Relaxed structures from a DFT study of these cases:
- MoCl5 adsorbed on a full inhibitor layer of acetic acid (bound by AcOH → C2H3O2* + ½ H2; 6.8 per nm²) on bare Co(0001)
- the reaction MoCl5 → MoCl4* + Cl* at a full inhibitor layer of acetic acid (bound by AcOH → C2H3O2* + ½ H2; 6.8 per nm²) on bare Co(0001)
- the reaction [C2H3O2]* + MoCl5 → Cl* + [C2H3O2]MoCl4* at a full inhibitor layer of acetic acid (bound by AcOH → C2H3O2* + ½ H2; 6.8 per nm²) on bare Co(0001)
- MoCl5 adsorbed on a full inhibitor layer of acetic acid (bound by AcOH → C2H3O2* + ½ H2; 6.8 per nm²), less one molecule per cell, on bare Co(0001)
- the reaction [C2H3O2]* + MoCl5 → Cl* + [C2H3O2]MoCl4* at a full inhibitor layer of acetic acid (bound by AcOH → C2H3O2* + ½ H2; 6.8 per nm²), less one molecule per cell, on bare Co(0001)
- the reaction MoCl5 → MoCl5* (between the inhibitors) at a full inhibitor layer of acetic acid (bound by AcOH → C2H3O2* + ½ H2; 6.8 per nm²), less one molecule per cell, on bare Co(0001)

They can include metastable forms and reference structures, such as a clean host or a free molecule. Learned potentials proposed many of the starting structures, and made any amorphous part.

A slab (C18Cl5Co112H27MoO18, net moment 206 μB), relaxed in r2SCAN+rVV10 with the first 56 atoms held:
181
Lattice="13.0347 0 0 -6.5174 11.2884 0 0 0 27.5" pbc="T T F"
Co 3.724 0.537 6
Co 10.242 0.537 6
Co -0.466 1.344 6
Co 6.052 1.344 6
Co 1.862 2.15 6
Co 8.38 2.15 6
Co 4.19 2.957 6
Co 10.707 2.957 6
Co 0 3.763 6
Co 6.517 3.763 6
Co 2.328 4.569 6
Co 8.845 4.569 6
Co -1.862 5.375 6
Co 4.655 5.375 6
Co 0.465 6.182 6
Co 6.983 6.182 6
Co -3.724 6.988 6
Co 2.793 6.988 6
Co -1.397 7.794 6
Co 5.121 7.794 6
Co 0.931 8.601 6
Co 7.448 8.601 6
Co -3.259 9.407 6
Co 3.259 9.407 6
Co -0.931 10.213 6
Co 5.586 10.213 6
Co -5.121 11.02 6
Co 1.397 11.02 6
Co 5.121 0.269 8.001
Co 11.638 0.269 8.001
Co 0.931 1.075 8.001
Co 7.448 1.075 8.001
Co 3.259 1.881 8.001
Co 9.776 1.881 8.001
Co -0.931 2.688 8.001
Co 5.586 2.688 8.001
Co 1.397 3.494 8.001
Co 7.914 3.494 8.001
Co 3.724 4.3 8.001
Co 10.242 4.3 8.001
Co -0.465 5.107 8.001
Co 6.052 5.107 8.001
Co 1.862 5.913 8.001
Co 8.38 5.913 8.001
Co -2.328 6.719 8.001
Co 4.19 6.719 8.001
Co 0 7.526 8.001
Co 6.517 7.526 8.001
Co -4.19 8.332 8.001
Co 2.328 8.332 8.001
Co -1.862 9.138 8.001
Co 4.655 9.138 8.001
Co 0.466 9.945 8.001
Co 6.983 9.945 8.001
Co -3.724 10.751 8.001
Co 2.793 10.751 8.001
Co 10.227 0.552 10.045
Co 8.395 2.162 10.024
Co 0.017 3.767 10.037
Co 6.524 3.768 10.036
Co 2.349 4.565 10.046
Co -1.848 5.385 10.046
Co 0.471 6.186 10.043
Co 7.008 6.187 10.019
Co -1.38 7.816 10.034
Co 3.278 9.428 10.049
Co 1.399 11.011 10.037
Co 3.734 0.551 10.107
Co -0.427 1.364 10.059
Co 6.031 1.359 10.068
Co 1.887 2.139 10.091
Co 4.198 2.959 10.092
Co 10.715 2.971 10.107
Co 8.867 4.589 10.052
Co 4.643 5.377 10.092
Co -3.716 7.005 10.087
Co 2.807 6.988 10.055
Co 5.102 7.8 10.063
Co 0.933 8.616 10.052
Co 7.476 8.633 10.073
Co -3.256 9.41 10.06
Co -0.919 10.24 10.079
Co 5.61 10.211 10.063
Co -5.114 11.025 10.086
Co 11.6 0.289 11.904
Co 7.46 1.071 11.879
Co 7.947 3.507 11.949
Co 6.077 5.14 11.938
Co 6.52 7.538 11.884
Co 2.332 8.319 11.939
Co 0.923 1.047 12.05
Co -0.951 2.684 12.04
Co 5.638 2.743 12.018
Co 1.42 3.498 11.971
Co 10.276 4.373 12.025
Co -0.428 5.085 11.963
Co 1.864 5.911 11.956
Co 8.369 5.909 12.011
Co -2.3 6.704 11.975
Co 0.043 7.501 11.984
Co -1.859 9.223 11.986
Co 4.633 9.169 12.025
Co 0.531 9.929 12.015
Co -3.702 10.731 12.006
Co 2.785 10.773 12.001
Co 5.207 0.28 12.13
Co 3.255 1.867 12.099
Co 9.778 1.929 12.104
Co 3.702 4.259 12.051
Co 4.226 6.732 12.123
Co -4.182 8.302 12.057
Co 6.956 9.916 12.097
O -1.343 7.969 13.432
O 11.439 1.454 13.605
O 8.68 2.66 13.701
O 5.381 6.026 13.659
O -3.601 10.752 13.923
O 2.621 11.021 13.947
O 5.696 0.524 14.042
O 0.533 1.051 14.047
O 5.928 2.738 13.964
Cl 0.281 4.105 13.982
O 10.259 4.197 14.035
O 3.891 4.417 14.028
O 8.176 5.922 13.986
Cl 2.309 6.96 14.009
O -4.056 7.997 14
O 4.628 9.034 13.99
O 6.777 9.625 14.042
O 0.833 9.695 13.956
O 3.15 1.677 14.055
C -0.621 1.246 14.451
C 9.392 3.421 14.476
C 4.745 5.205 14.456
C 2.94 0.548 14.577
C 5.818 1.66 14.598
C 8.629 6.937 14.587
C 5.712 9.244 14.603
C 1.742 10.343 14.551
C -1.106 7.899 14.723
O -0.494 6.922 15.152
H -1.157 9.92 15.256
H -2.685 9.098 15.413
C -1.615 8.986 15.587
C 12.071 1.292 15.894
C 9.099 3.34 15.933
C 5.097 5.312 15.896
H 6.156 5.549 15.978
Mo 0.835 5.596 16.032
C 1.818 10.279 16.04
C 2.708 0.426 16.052
H 11.156 0.724 16.071
C 5.805 1.724 16.095
H 8.139 3.836 16.09
C 8.824 6.86 16.075
C 5.752 8.986 16.081
H -1.151 2.338 16.165
H 8.989 2.298 16.231
H 6.209 8.006 16.239
H -4.596 10.975 16.204
H 4.517 6.132 16.332
H -3.215 6.446 16.27
H 2.518 9.482 16.302
H 4.836 2.128 16.397
H 4.836 4.407 16.43
H 2.193 11.219 16.443
H 3.609 0.047 16.536
H 5.939 0.74 16.538
H -0.142 0.927 16.503
H 2.437 1.386 16.484
H 6.571 2.407 16.452
H 9.871 3.839 16.513
H 8.102 6.188 16.534
H -4.27 7.847 16.528
H 4.751 8.966 16.506
H 0.862 10.015 16.484
H -1.385 8.77 16.629
H 6.374 9.722 16.586
Cl 2.246 3.905 16.79
Cl -0.937 4.801 17.318
Cl 1.622 7.178 17.539

A slab (C18Cl5Co112H27MoO18, net moment 206.4 μB), relaxed in r2SCAN+rVV10 with the first 56 atoms held:
181
Lattice="13.0347 0 0 -6.5174 11.2884 0 0 0 27.5" pbc="T T F"
Co 3.724 0.537 6
Co 10.242 0.537 6
Co -0.466 1.344 6
Co 6.052 1.344 6
Co 1.862 2.15 6
Co 8.38 2.15 6
Co 4.19 2.957 6
Co 10.707 2.957 6
Co 0 3.763 6
Co 6.517 3.763 6
Co 2.328 4.569 6
Co 8.845 4.569 6
Co -1.862 5.375 6
Co 4.655 5.375 6
Co 0.465 6.182 6
Co 6.983 6.182 6
Co -3.724 6.988 6
Co 2.793 6.988 6
Co -1.397 7.794 6
Co 5.121 7.794 6
Co 0.931 8.601 6
Co 7.448 8.601 6
Co -3.259 9.407 6
Co 3.259 9.407 6
Co -0.931 10.213 6
Co 5.586 10.213 6
Co -5.121 11.02 6
Co 1.397 11.02 6
Co 5.121 0.269 8.001
Co 11.638 0.269 8.001
Co 0.931 1.075 8.001
Co 7.448 1.075 8.001
Co 3.259 1.881 8.001
Co 9.776 1.881 8.001
Co -0.931 2.688 8.001
Co 5.586 2.688 8.001
Co 1.397 3.494 8.001
Co 7.914 3.494 8.001
Co 3.724 4.3 8.001
Co 10.242 4.3 8.001
Co -0.465 5.107 8.001
Co 6.052 5.107 8.001
Co 1.862 5.913 8.001
Co 8.38 5.913 8.001
Co -2.328 6.719 8.001
Co 4.19 6.719 8.001
Co 0 7.526 8.001
Co 6.517 7.526 8.001
Co -4.19 8.332 8.001
Co 2.328 8.332 8.001
Co -1.862 9.138 8.001
Co 4.655 9.138 8.001
Co 0.466 9.945 8.001
Co 6.983 9.945 8.001
Co -3.724 10.751 8.001
Co 2.793 10.751 8.001
Co 10.236 0.538 10.026
Co 8.383 2.149 10.037
Co 0.018 3.761 10.029
Co 6.518 3.776 10.034
Co 2.341 4.569 10.039
Co 8.867 4.585 10.042
Co 0.486 6.191 10.044
Co 7.009 6.193 10.018
Co 5.114 7.797 10.05
Co 0.928 8.618 10.046
Co -3.243 9.401 10.033
Co 3.279 9.433 10.035
Co -0.919 10.231 10.046
Co 3.736 0.553 10.079
Co -0.432 1.364 10.064
Co 6.065 1.376 10.098
Co 1.892 2.142 10.093
Co 4.195 2.95 10.083
Co 10.726 2.975 10.077
Co -1.857 5.393 10.058
Co 4.647 5.372 10.078
Co -3.709 7.001 10.101
Co 2.811 6.983 10.054
Co -1.384 7.805 10.087
Co 7.492 8.651 10.098
Co 5.62 10.209 10.08
Co -5.12 11.037 10.065
Co 1.391 11.031 10.104
Co 11.604 0.293 11.917
Co 7.919 3.522 11.924
Co -0.43 5.058 11.922
Co 6.061 5.155 11.949
Co 6.551 7.549 11.882
Co 2.332 8.315 11.907
Co -3.737 10.71 11.946
Co 5.159 0.258 12.006
Co 0.935 1.046 12.047
Co 9.767 1.923 11.983
Co 5.605 2.79 12.015
Co 1.418 3.491 11.972
Co 3.667 4.268 12.013
Co 10.255 4.347 12.01
Co 1.884 5.946 11.981
Co 8.362 5.901 11.999
Co 0 7.453 12.026
Co 4.621 9.146 12.007
Co -1.834 9.202 11.961
Co 2.805 10.781 11.997
Co 7.425 1.038 12.099
Co 3.267 1.846 12.115
Co -0.968 2.658 12.067
Co -2.255 6.698 12.084
Co 4.248 6.741 12.082
Co -4.144 8.279 12.099
Co 0.543 9.872 12.053
Co 6.936 9.9 12.19
O 8.64 2.561 13.621
O 6.222 0.652 13.739
O 11.479 1.4 13.651
O 5.272 5.969 13.686
O -1.109 7.115 13.805
Cl 0.173 4.045 13.938
O -1.651 9.274 13.919
O 1.032 9.538 13.945
O -3.828 10.683 13.85
O 5.871 2.824 14.018
O 10.187 4.116 14.016
O 3.763 4.362 13.988
O 8.107 5.869 13.97
O -4.024 7.902 14.033
O 4.527 8.896 13.971
O 2.712 10.998 13.968
O 0.593 1.042 14.052
O 3.365 1.505 14.069
O 6.666 9.509 14.095
Cl 2.06 6.756 14.219
C 9.348 3.302 14.429
C 4.609 5.143 14.45
C -0.561 1.212 14.471
C 6.009 1.686 14.491
C -1.319 8.215 14.47
C 2.991 0.396 14.55
C 8.582 6.858 14.597
C 5.587 9.112 14.622
C 1.906 10.226 14.553
C 12.152 1.253 15.921
C 9.082 3.134 15.883
C 4.908 5.203 15.903
C -1.097 8.178 15.938
C 2.888 0.194 16.031
C 5.987 1.444 15.962
H 5.99 5.226 16.034
Mo 0.956 5.361 15.979
C 1.983 10.086 16.039
H 11.262 0.651 16.11
H 9.109 2.072 16.131
H 8.073 3.503 16.085
C 8.698 6.762 16.088
H -0.021 8.087 16.12
C 5.591 8.853 16.1
H 5.519 0.484 16.165
H -1.11 2.29 16.19
H -4.662 11.207 16.248
H 7.016 1.39 16.322
H -3.46 6.15 16.319
H 4.488 6.126 16.312
H 6.131 7.921 16.277
H 2.257 9.055 16.28
H -3.012 10.628 16.311
H 4.454 4.364 16.421
H -1.572 7.31 16.391
H -1.443 9.097 16.405
H -0.042 0.926 16.524
H 5.466 2.247 16.478
H 9.809 3.684 16.474
H 7.832 6.256 16.512
H -4.212 7.747 16.533
H 4.58 8.746 16.486
H 1.004 10.258 16.486
H 2.716 10.769 16.462
H 3.16 1.081 16.592
H 6.128 9.642 16.624
Cl 1.979 3.439 16.719
Cl -1.019 4.867 17.151
Cl 1.88 6.787 17.593

A slab (C18Cl5Co112H27MoO18, net moment 204.8 μB), relaxed in r2SCAN+rVV10 with the first 56 atoms held:
181
Lattice="13.0347 0 0 -6.5174 11.2884 0 0 0 27.5" pbc="T T F"
Co 3.724 0.537 6
Co 10.242 0.537 6
Co -0.466 1.344 6
Co 6.052 1.344 6
Co 1.862 2.15 6
Co 8.38 2.15 6
Co 4.19 2.957 6
Co 10.707 2.957 6
Co 0 3.763 6
Co 6.517 3.763 6
Co 2.328 4.569 6
Co 8.845 4.569 6
Co -1.862 5.375 6
Co 4.655 5.375 6
Co 0.465 6.182 6
Co 6.983 6.182 6
Co -3.724 6.988 6
Co 2.793 6.988 6
Co -1.397 7.794 6
Co 5.121 7.794 6
Co 0.931 8.601 6
Co 7.448 8.601 6
Co -3.259 9.407 6
Co 3.259 9.407 6
Co -0.931 10.213 6
Co 5.586 10.213 6
Co -5.121 11.02 6
Co 1.397 11.02 6
Co 5.121 0.269 8.001
Co 11.638 0.269 8.001
Co 0.931 1.075 8.001
Co 7.448 1.075 8.001
Co 3.259 1.881 8.001
Co 9.776 1.881 8.001
Co -0.931 2.688 8.001
Co 5.586 2.688 8.001
Co 1.397 3.494 8.001
Co 7.914 3.494 8.001
Co 3.724 4.3 8.001
Co 10.242 4.3 8.001
Co -0.465 5.107 8.001
Co 6.052 5.107 8.001
Co 1.862 5.913 8.001
Co 8.38 5.913 8.001
Co -2.328 6.719 8.001
Co 4.19 6.719 8.001
Co 0 7.526 8.001
Co 6.517 7.526 8.001
Co -4.19 8.332 8.001
Co 2.328 8.332 8.001
Co -1.862 9.138 8.001
Co 4.655 9.138 8.001
Co 0.466 9.945 8.001
Co 6.983 9.945 8.001
Co -3.724 10.751 8.001
Co 2.793 10.751 8.001
Co -0.427 1.347 10.032
Co 8.391 2.16 10.033
Co 0.01 3.77 10.014
Co 6.529 3.771 10.044
Co -1.849 5.387 10.037
Co 7.007 6.192 10.034
Co 2.804 6.973 10.035
Co -1.381 7.813 10.049
Co 5.113 7.809 10.046
Co 3.281 9.425 10.044
Co 1.402 11 10.039
Co 3.738 0.549 10.113
Co 10.226 0.552 10.052
Co 6.031 1.356 10.063
Co 1.889 2.139 10.07
Co 4.199 2.962 10.081
Co 10.691 2.972 10.08
Co 2.351 4.571 10.069
Co 8.859 4.598 10.059
Co 4.659 5.369 10.071
Co 0.479 6.192 10.068
Co -3.717 7.009 10.09
Co 0.927 8.609 10.055
Co 7.481 8.635 10.081
Co -3.244 9.414 10.079
Co -0.917 10.235 10.105
Co 5.612 10.206 10.071
Co -5.106 11.02 10.098
Co 11.602 0.292 11.906
Co 7.456 1.063 11.874
Co -0.961 2.671 11.926
Co 1.391 3.484 11.948
Co 6.516 7.551 11.892
Co 2.348 8.275 11.911
Co 0.922 1.095 12.034
Co 5.641 2.751 12.007
Co 7.952 3.508 11.961
Co 3.716 4.286 12.039
Co 10.292 4.378 12.013
Co -0.443 5.067 11.961
Co 6.074 5.16 11.962
Co 1.844 5.904 12.035
Co 8.376 5.917 12.028
Co -2.295 6.716 11.973
Co 4.211 6.722 12.006
Co 0.043 7.511 12.012
Co -1.851 9.199 12.032
Co 4.619 9.151 12.03
Co 0.553 9.906 12.041
Co -3.698 10.751 12.036
Co 2.794 10.77 12.007
Co 5.213 0.274 12.131
Co 3.272 1.89 12.069
Co 9.763 1.938 12.135
Co -4.193 8.321 12.063
Co 6.951 9.95 12.101
O -1.313 7.92 13.517
O 11.432 1.556 13.565
O 5.3 6.115 13.669
O 8.702 2.738 13.764
Cl 0.823 4.672 13.831
O 5.743 0.554 14.035
O 0.537 1.267 14.042
O 3.181 1.773 14.03
O 5.907 2.776 13.959
O 10.341 4.232 14.024
O 3.819 4.496 14.021
O 8.197 5.939 14.007
O -4.158 8.062 14.013
O 4.633 9.001 13.987
O 0.888 9.674 13.988
O -3.663 10.856 13.965
O 2.658 11.028 13.959
O 6.711 9.81 14.06
C -0.637 1.368 14.42
C 9.453 3.496 14.495
C 4.686 5.272 14.451
C 2.923 0.669 14.582
C 5.839 1.694 14.589
C 8.577 6.988 14.602
C 5.686 9.32 14.607
C 1.767 10.373 14.57
C -1.117 7.962 14.817
H -1.201 10.02 15.183
H -2.743 9.213 15.267
O -0.497 7.038 15.36
Cl 2.441 7.215 15.483
C -1.694 9.114 15.545
C 12.001 1.285 15.85
H 11.167 0.585 15.943
H 6.121 4.843 15.9
C 5.106 5.248 15.878
C 9.2 3.461 15.966
C 2.69 0.625 16.063
C 5.867 1.756 16.088
H 8.231 3.933 16.14
C 8.738 6.939 16.096
C 5.74 9.059 16.086
C 1.77 10.455 16.066
H 11.65 2.268 16.165
H 6.264 8.113 16.235
H 9.136 2.429 16.309
H 5.122 6.256 16.285
H -3.319 6.5 16.318
H -4.653 11.23 16.257
H 8.352 0.213 16.365
H 4.98 2.295 16.423
H 6.736 2.322 16.418
H 2.655 9.943 16.446
H 5.882 0.763 16.53
H -0.196 0.994 16.476
H 2.474 1.618 16.453
H 9.97 4.003 16.508
H 4.436 4.63 16.468
H 7.979 6.302 16.548
H -4.332 7.938 16.524
H 4.742 8.961 16.507
H 0.888 9.991 16.498
H 3.572 0.221 16.564
H -1.562 8.996 16.617
H 6.312 9.83 16.597
Mo 0.853 6.425 16.927
Cl -0.483 4.576 17.078
Cl 2.442 5.546 18.369
Cl 0.157 8.009 18.381

A slab (C18Cl5Co112H27MoO18, net moment 204.8 μB), relaxed in r2SCAN+rVV10 with the first 56 atoms held:
181
Lattice="13.0347 0 0 -6.5174 11.2884 0 0 0 27.5" pbc="T T F"
Co 3.724 0.537 6
Co 10.242 0.537 6
Co -0.466 1.344 6
Co 6.052 1.344 6
Co 1.862 2.15 6
Co 8.38 2.15 6
Co 4.19 2.957 6
Co 10.707 2.957 6
Co 0 3.763 6
Co 6.517 3.763 6
Co 2.328 4.569 6
Co 8.845 4.569 6
Co -1.862 5.375 6
Co 4.655 5.375 6
Co 0.465 6.182 6
Co 6.983 6.182 6
Co -3.724 6.988 6
Co 2.793 6.988 6
Co -1.397 7.794 6
Co 5.121 7.794 6
Co 0.931 8.601 6
Co 7.448 8.601 6
Co -3.259 9.407 6
Co 3.259 9.407 6
Co -0.931 10.213 6
Co 5.586 10.213 6
Co -5.121 11.02 6
Co 1.397 11.02 6
Co 5.121 0.269 8.001
Co 11.638 0.269 8.001
Co 0.931 1.075 8.001
Co 7.448 1.075 8.001
Co 3.259 1.881 8.001
Co 9.776 1.881 8.001
Co -0.931 2.688 8.001
Co 5.586 2.688 8.001
Co 1.397 3.494 8.001
Co 7.914 3.494 8.001
Co 3.724 4.3 8.001
Co 10.242 4.3 8.001
Co -0.465 5.107 8.001
Co 6.052 5.107 8.001
Co 1.862 5.913 8.001
Co 8.38 5.913 8.001
Co -2.328 6.719 8.001
Co 4.19 6.719 8.001
Co 0 7.526 8.001
Co 6.517 7.526 8.001
Co -4.19 8.332 8.001
Co 2.328 8.332 8.001
Co -1.862 9.138 8.001
Co 4.655 9.138 8.001
Co 0.466 9.945 8.001
Co 6.983 9.945 8.001
Co -3.724 10.751 8.001
Co 2.793 10.751 8.001
Co -0.428 1.345 10.033
Co 8.389 2.159 10.034
Co 0.01 3.768 10.015
Co 6.528 3.771 10.044
Co -1.851 5.386 10.037
Co 7.006 6.191 10.033
Co 2.802 6.973 10.036
Co -1.382 7.812 10.049
Co 5.112 7.808 10.045
Co 3.279 9.424 10.043
Co 1.399 11 10.04
Co 3.737 0.547 10.112
Co 10.227 0.55 10.05
Co 6.031 1.355 10.061
Co 1.888 2.139 10.07
Co 4.197 2.96 10.08
Co 10.692 2.97 10.079
Co 2.349 4.569 10.069
Co 8.857 4.595 10.058
Co 4.658 5.368 10.07
Co 0.478 6.191 10.065
Co -3.718 7.008 10.09
Co 0.927 8.609 10.055
Co 7.478 8.634 10.076
Co -3.245 9.414 10.08
Co -0.918 10.232 10.103
Co 5.611 10.205 10.072
Co -5.105 11.018 10.1
Co 11.601 0.291 11.908
Co 7.453 1.062 11.875
Co -0.962 2.67 11.928
Co 1.39 3.483 11.949
Co 6.518 7.551 11.889
Co 2.346 8.274 11.912
Co 0.921 1.092 12.035
Co 5.639 2.749 12.006
Co 7.949 3.506 11.962
Co 3.716 4.287 12.039
Co 10.291 4.377 12.011
Co -0.445 5.067 11.957
Co 6.072 5.159 11.961
Co 1.843 5.902 12.033
Co 8.375 5.918 12.027
Co -2.297 6.715 11.972
Co 4.21 6.723 12.006
Co 0.04 7.509 12.009
Co 4.618 9.15 12.027
Co -1.85 9.194 12.032
Co 0.553 9.904 12.042
Co -3.696 10.751 12.038
Co 2.794 10.772 12.003
Co 5.21 0.273 12.122
Co 3.271 1.889 12.069
Co 9.758 1.938 12.129
Co -4.192 8.32 12.064
Co 6.949 9.947 12.102
O -1.31 7.918 13.521
O 11.431 1.551 13.566
O 5.298 6.111 13.665
O 8.707 2.745 13.765
Cl 0.818 4.674 13.828
O 5.743 0.552 14.029
O 0.537 1.264 14.042
O 3.182 1.772 14.031
O 5.908 2.774 13.957
O 10.349 4.236 14.024
O 3.817 4.494 14.024
O 8.198 5.936 14.006
O -4.155 8.059 14.014
O 4.624 8.993 13.984
O 0.897 9.672 13.988
O -3.672 10.857 13.967
O 2.662 11.032 13.956
O 6.703 9.803 14.061
C -0.636 1.368 14.421
C 9.462 3.499 14.495
C 4.682 5.273 14.451
C 2.919 0.669 14.583
C 5.84 1.69 14.585
C 8.583 6.983 14.601
C 5.676 9.311 14.607
C 1.775 10.373 14.569
C -1.118 7.964 14.821
H -1.193 10.022 15.179
H -2.74 9.227 15.251
O -0.504 7.04 15.372
Cl 2.434 7.209 15.486
C -1.695 9.121 15.54
C 12.005 1.303 15.852
H 6.095 4.798 15.906
C 5.103 5.255 15.878
H 11.171 0.607 15.959
C 9.213 3.46 15.967
C 2.689 0.626 16.065
C 5.874 1.75 16.084
H 8.248 3.937 16.148
C 8.753 6.928 16.094
C 5.729 9.054 16.086
C 1.782 10.456 16.064
H 11.657 2.292 16.155
H 9.145 2.426 16.306
H 5.174 6.269 16.267
H -3.311 6.469 16.307
H 6.359 8.179 16.252
H -4.651 11.227 16.261
H 8.364 0.215 16.362
H 5.001 2.308 16.424
H 6.757 2.298 16.41
H 2.669 9.946 16.442
H 5.874 0.757 16.526
H -0.189 1.021 16.479
H 2.471 1.619 16.453
H 9.988 3.995 16.509
H 4.405 4.681 16.481
H 7.985 6.304 16.549
H -4.293 7.926 16.526
H 4.739 8.848 16.488
H 0.902 9.993 16.499
H 3.574 0.226 16.564
H -1.575 9.008 16.614
H 6.197 9.887 16.607
Mo 0.851 6.454 16.949
Cl -0.44 4.576 17.087
Cl 2.446 5.621 18.412
Cl 0.127 8.04 18.386
